Relaxed structures from a DFT study of cleavage through a sheet of Ca on Al sites in the (111) plane of Al (Fm-3m); 3.63 Ca per nm² or 1 per 4 primitive cells of the plane, neutral cell, cut between atomic planes 2.30 Å apart

They can include metastable forms, forms that only their symmetry keeps from distorting, and reference structures, such as a clean host or a free molecule. Many lattices were held, and may come from another functional. Learned potentials proposed many of the starting structures, and made any amorphous part.

A slab (27 Al and 1 Ca atoms), relaxed in r2SCAN with the first 4 atoms held:
28
Lattice="5.6401 0 0 2.82 4.8844 0 0 0 26.3" pbc="T T F"
Al 1.409 0.812 13.158
Al 4.229 0.812 13.158
Al 2.819 3.254 13.158
Al 5.639 3.254 13.158
Al 1.409 0.812 6.206
Al 4.229 0.812 6.191
Al 2.819 3.254 6.191
Al 5.638 3.254 6.191
Al 2.819 1.626 8.527
Al 5.638 1.626 8.527
Al 4.229 4.067 8.527
Al 7.049 4.068 8.521
Al 1.409 2.44 10.834
Al 4.229 2.44 10.837
Al 2.819 4.882 10.834
Al 5.638 4.882 10.834
Al 2.815 1.624 15.467
Al 5.642 1.624 15.467
Al 4.229 4.072 15.467
Al 7.049 4.068 15.505
Al 0.019 0.01 17.806
Al 2.798 0.01 17.806
Al 1.409 2.416 17.806
Al 4.229 2.44 17.755
Al 4.229 0.829 20.039
Al 2.833 3.245 20.039
Al 5.624 3.245 20.039
Ca 1.409 0.812 21.267

A periodic cell of the crystal with a sheet of the guest (Al27Ca), relaxed in r2SCAN with its height free:
{"group": "R-3m", "cell": {"a": 5.64, "c": 49.185}, "sites": [["Al", "6c", 0, 0, 0.1431], ["Al", "6c", 0, 0, 0.2856], ["Al", "6c", 0, 0, 0.4299], ["Al", "9e", 0, 0.5, 0], ["Al", "18h", 0.0003, 0.5001, 0.1433], ["Al", "18h", 0.0022, 0.5011, 0.4297], ["Al", "18h", 0.0041, 0.502, 0.2832], ["Ca", "3a", 0, 0, 0]]}
